Relaxed structures: R-3m Bi2Se3(0001) on F-43m AlAs(111)A

4 cells of Bi2Se3(0001) on 4 of AlAs(111)A, with [11-20] along [10-1]; the film is strained by −3.4% and −3.4% in the plane and +3.3% along its normal. The learned potential PET-MAD placed the film on the substrate, for up to three pairs of terminations. DFT then relaxed up to 6 Å on each side of the interface, with the rest of the substrate held and the rest of the film rigid, and the same atoms of each slab alone.

The interface (28 Al, 28 As, 24 Bi and 36 Se atoms), relaxed in r2SCAN+rVV10:
116
Lattice="8.0146 0 0 4.0073 6.9409 0 0 0 64" pbc="T T F"
Al 8.012 4.636 6.541
As 4.006 2.316 7.306
As 8.014 2.434 7.538
As 6.105 5.73 7.541
As 9.919 5.732 7.54
Al 8.009 0.007 8.042
Al 4.006 0.179 8.428
Al 2.153 3.388 8.424
Al 5.858 3.384 8.424
As 0 0 10.62
As 2.009 3.467 10.85
As 4.008 0.005 10.852
As 6.006 3.466 10.85
Al 2.004 1.157 11.6
Al 6.011 1.157 11.6
Al 4.007 4.627 11.6
Al 8.015 4.627 11.6
As 2.004 1.157 14.054
As 6.011 1.157 14.054
As 4.007 4.627 14.054
As 8.015 4.627 14.054
Al 4.007 2.314 14.872
Al 8.015 2.314 14.872
Al 6.011 5.784 14.872
Al 10.018 5.784 14.872
As 4.007 2.314 17.326
As 8.015 2.314 17.326
As 6.011 5.784 17.326
As 10.018 5.784 17.326
Al 0 0 18.143
Al 4.007 0 18.143
Al 2.004 3.47 18.143
Al 6.011 3.47 18.143
As 0 0 20.598
As 4.007 0 20.598
As 2.004 3.47 20.598
As 6.011 3.47 20.598
Al 2.004 1.157 21.416
Al 6.011 1.157 21.416
Al 4.007 4.627 21.416
Al 8.015 4.627 21.416
As 1.991 1.148 23.863
As 6.02 1.15 23.864
As 4.007 4.636 23.864
As 8.023 4.631 23.878
Al 4.007 2.311 24.63
Al 8.011 2.311 24.73
Al 6.008 5.78 24.73
Al 10.027 5.787 24.749
As 3.99 2.301 27.113
As 8.015 2.081 27.186
As 5.812 5.897 27.187
As 10.272 5.928 27.206
Al 6.103 3.52 27.496
Al 9.892 3.561 27.467
Al 8.033 6.782 27.467
Se 4.01 6.937 30.107
Se 6.014 3.467 30.151
Se 10.014 3.467 30.153
Se 8.014 6.931 30.153
Bi 1.976 1.135 31.782
Bi 6.056 1.13 31.783
Bi 8.027 4.629 31.803
Bi 4.012 4.672 31.783
Se 8.025 2.316 33.743
Se 6.022 5.785 33.743
Se 10.028 5.785 33.742
Se 4.022 2.317 33.801
Bi 0.022 0.007 35.773
Bi 4.029 0.007 35.773
Bi 2.025 3.477 35.773
Bi 6.032 3.477 35.773
Se 2.025 1.164 37.401
Se 6.032 1.164 37.401
Se 4.028 4.634 37.401
Se 8.035 4.634 37.401
Se 4.028 2.32 40.21
Se 8.035 2.32 40.21
Se 6.032 5.791 40.21
Se 10.039 5.791 40.21
Bi 0.021 0.006 41.838
Bi 4.028 0.006 41.838
Bi 2.025 3.477 41.838
Bi 6.032 3.477 41.838
Se 2.024 1.164 43.836
Se 6.032 1.164 43.836
Se 4.028 4.634 43.836
Se 8.035 4.634 43.836
Bi 4.029 2.321 45.833
Bi 8.036 2.321 45.833
Bi 6.032 5.791 45.833
Bi 10.04 5.791 45.833
Se 0.021 0.007 47.461
Se 4.028 0.007 47.461
Se 2.025 3.478 47.461
Se 6.032 3.478 47.461
Se 2.024 1.163 50.27
Se 6.032 1.163 50.27
Se 4.028 4.634 50.27
Se 8.035 4.634 50.27
Bi 4.029 2.32 51.898
Bi 8.036 2.32 51.898
Bi 6.032 5.79 51.898
Bi 10.04 5.79 51.898
Se 0.026 0.004 53.878
Se 4.033 0.004 53.878
Se 2.029 3.474 53.878
Se 6.037 3.474 53.878
Bi 2.031 1.158 55.867
Bi 6.039 1.158 55.867
Bi 4.035 4.628 55.867
Bi 8.042 4.628 55.867
Se 4.036 2.314 57.48
Se 8.043 2.314 57.48
Se 6.039 5.785 57.48
Se 10.046 5.785 57.48

The strained slab of R-3m Bi2Se3(0001) alone (24 Bi and 36 Se atoms), relaxed in r2SCAN+rVV10:
60
Lattice="8.0146 0 0 4.0073 6.9409 0 0 0 40.32" pbc="T T F"
Se 5.997 3.458 6.497
Se 10.004 3.459 6.496
Se 8.001 6.929 6.497
Se 12.008 6.929 6.495
Bi 1.995 1.149 8.117
Bi 6.004 1.148 8.118
Bi 3.999 4.619 8.117
Bi 8.007 4.619 8.118
Se 3.997 2.304 10.109
Se 8.004 2.304 10.11
Se 6 5.774 10.109
Se 10.008 5.774 10.11
Bi 6.005 3.463 12.099
Bi 10.013 3.463 12.099
Bi 8.009 6.933 12.099
Bi 12.016 6.933 12.099
Se 1.997 1.149 13.727
Se 6.005 1.149 13.727
Se 4.001 4.62 13.727
Se 8.008 4.62 13.727
Se 4.001 2.305 16.536
Se 8.008 2.305 16.536
Se 6.004 5.776 16.536
Se 10.012 5.776 16.536
Bi 6.005 3.462 18.163
Bi 10.012 3.462 18.163
Bi 8.009 6.933 18.163
Bi 12.016 6.933 18.163
Se 1.997 1.149 20.162
Se 6.004 1.149 20.162
Se 4.001 4.62 20.162
Se 8.008 4.62 20.162
Bi 4.002 2.306 22.158
Bi 8.009 2.306 22.158
Bi 6.005 5.776 22.158
Bi 10.013 5.776 22.158
Se 6.005 3.463 23.787
Se 10.012 3.463 23.787
Se 8.008 6.933 23.787
Se 12.016 6.933 23.787
Se 1.997 1.149 26.595
Se 6.004 1.149 26.595
Se 4.001 4.619 26.595
Se 8.008 4.619 26.595
Bi 4.001 2.305 28.223
Bi 8.009 2.305 28.223
Bi 6.005 5.776 28.223
Bi 10.012 5.776 28.223
Se 2.002 3.46 30.203
Se 6.009 3.46 30.203
Se 4.006 6.93 30.203
Se 8.013 6.93 30.203
Bi 2.004 1.143 32.193
Bi 6.011 1.143 32.193
Bi 4.008 4.614 32.193
Bi 8.015 4.614 32.193
Se 4.008 2.3 33.805
Se 8.016 2.3 33.805
Se 6.012 5.77 33.805
Se 10.019 5.77 33.805

The interface (28 Al, 28 As, 24 Bi and 36 Se atoms), relaxed in r2SCAN+rVV10:
116
Lattice="8.0146 0 0 4.0073 6.9409 0 0 0 64.8" pbc="T T F"
As 4.052 2.343 6.878
As 7.966 2.342 6.878
As 6.01 5.733 6.878
Al 6.008 3.475 7.927
Al 0.438 0.255 7.956
Al 3.571 0.254 7.956
Al 2.001 2.975 7.953
As 6.01 3.473 10.389
As 10.016 3.497 10.358
As 8.032 6.933 10.362
As 12.004 6.933 10.362
Al 2.002 1.162 11.183
Al 6.01 1.178 11.177
Al 4.021 4.622 11.178
Al 7.997 4.621 11.178
As 2.004 1.157 13.64
As 6.011 1.157 13.64
As 4.007 4.627 13.64
As 8.015 4.627 13.64
Al 4.007 2.314 14.458
Al 8.015 2.314 14.458
Al 6.011 5.784 14.458
Al 10.018 5.784 14.458
As 4.007 2.314 16.912
As 8.015 2.314 16.912
As 6.011 5.784 16.912
As 10.018 5.784 16.912
Al 0 0 17.73
Al 4.007 0 17.73
Al 2.004 3.47 17.73
Al 6.011 3.47 17.73
As 0 0 20.184
As 4.007 0 20.184
As 2.004 3.47 20.184
As 6.011 3.47 20.184
Al 2.004 1.157 21.002
Al 6.011 1.157 21.002
Al 4.007 4.627 21.002
Al 8.015 4.627 21.002
As 2.004 1.157 23.456
As 6.011 1.157 23.456
As 4.007 4.627 23.456
As 8.015 4.627 23.456
Al 8.003 2.317 24.209
Al 4.017 2.311 24.27
Al 6.017 5.786 24.285
Al 10.025 5.782 24.327
As 7.943 2.331 26.619
As 4.075 2.286 26.718
As 6.055 5.829 26.741
As 10.063 5.745 26.833
Al 2.003 3.345 27.405
Al 0.048 0.068 27.534
Al 4.057 0.004 27.634
Al 6.014 3.529 27.582
Se 9.419 2.805 29.705
As 0.474 0.567 29.946
Se 5.818 3.814 29.931
Se 7.99 6.925 30.032
Bi 6.072 1.404 31.099
Se 10.933 5.221 31.628
Bi 2.92 2.542 32.071
Bi 8.466 4.381 32.463
Bi 5.351 6.17 33.159
Se 5.612 3.811 34.447
Se 3.566 0.39 34.503
Se 7.551 0.511 34.656
Se 9.639 3.918 34.856
Bi 1.581 1.597 36.619
Bi 5.589 1.597 36.619
Bi 3.585 5.068 36.619
Bi 7.592 5.068 36.619
Se 3.584 2.755 38.247
Se 7.592 2.755 38.247
Se 5.588 6.225 38.247
Se 9.595 6.225 38.247
Se 3.584 0.44 41.056
Se 7.591 0.44 41.056
Se 5.588 3.911 41.056
Se 9.595 3.911 41.056
Bi 1.581 1.597 42.684
Bi 5.588 1.597 42.684
Bi 3.585 5.067 42.684
Bi 7.592 5.067 42.684
Se 3.584 2.755 44.682
Se 7.591 2.755 44.682
Se 5.588 6.225 44.682
Se 9.595 6.225 44.682
Bi 3.585 0.441 46.679
Bi 7.592 0.441 46.679
Bi 5.589 3.911 46.679
Bi 9.596 3.911 46.679
Se 1.581 1.598 48.307
Se 5.588 1.598 48.307
Se 3.584 5.068 48.307
Se 7.592 5.068 48.307
Se 3.584 2.754 51.115
Se 7.591 2.754 51.115
Se 5.588 6.224 51.115
Se 9.595 6.224 51.115
Bi 3.585 0.44 52.743
Bi 7.592 0.44 52.743
Bi 5.588 3.911 52.743
Bi 9.596 3.911 52.743
Se 1.585 1.595 54.723
Se 5.593 1.595 54.723
Se 3.589 5.065 54.723
Se 7.596 5.065 54.723
Bi 3.591 2.748 56.713
Bi 7.598 2.748 56.713
Bi 5.595 6.219 56.713
Bi 9.602 6.219 56.713
Se 3.592 0.435 58.325
Se 7.599 0.435 58.325
Se 5.595 3.905 58.325
Se 9.603 3.905 58.325
